Relaxed crystal structures

Sr4BiBr5 (Immm), relaxed in r2SCAN+rVV10:
{"group": "Immm", "cell": {"a": 4.756, "b": 8.512, "c": 17.849}, "sites": [["Sr", "4g", 0, 0.2455, 0], ["Sr", "4i", 0, 0, 0.3131], ["Bi", "2c", 0.5, 0.5, 0], ["Br", "2b", 0, 0.5, 0.5], ["Br", "8l", 0, 0.2503, 0.1726]]}

Ba2Sr2BiBr5 (Immm), relaxed in r2SCAN+rVV10:
{"group": "Immm", "cell": {"a": 4.791, "b": 8.734, "c": 18.369}, "sites": [["Sr", "4g", 0, 0.2468, 0], ["Ba", "4i", 0, 0, 0.3114], ["Bi", "2c", 0.5, 0.5, 0], ["Br", "2b", 0, 0.5, 0.5], ["Br", "8l", 0, 0.2416, 0.1685]]}

Ba4BiBr5 (P2/m), relaxed in r2SCAN+rVV10:
{"group": "P2/m", "cell": {"a": 8.961, "b": 5.223, "c": 8.529, "beta": 90.77}, "sites": [["Bi", "1a", 0, 0, 0], ["Br", "1e", 0.5, 0.5, 0], ["Ba", "2m", 0.318, 0, 0.2361], ["Ba", "2n", 0.8437, 0.5, 0.2219], ["Br", "2m", 0.3427, 0, 0.6447], ["Br", "2n", 0.8235, 0.5, 0.616]]}

Ca4BiBr5 (C2/m), relaxed in r2SCAN:
{"group": "C2/m", "cell": {"a": 18.703, "b": 4.382, "c": 8.637, "beta": 105.52}, "sites": [["Bi", "2a", 0, 0, 0], ["Ca", "4i", 0.0043, 0.5, 0.2527], ["Ca", "4i", 0.1706, 0, 0.1136], ["Br", "2c", 0, 0, 0.5], ["Br", "4i", 0.1697, 0.5, 0.336], ["Br", "4i", 0.1694, 0.5, 0.8664]]}
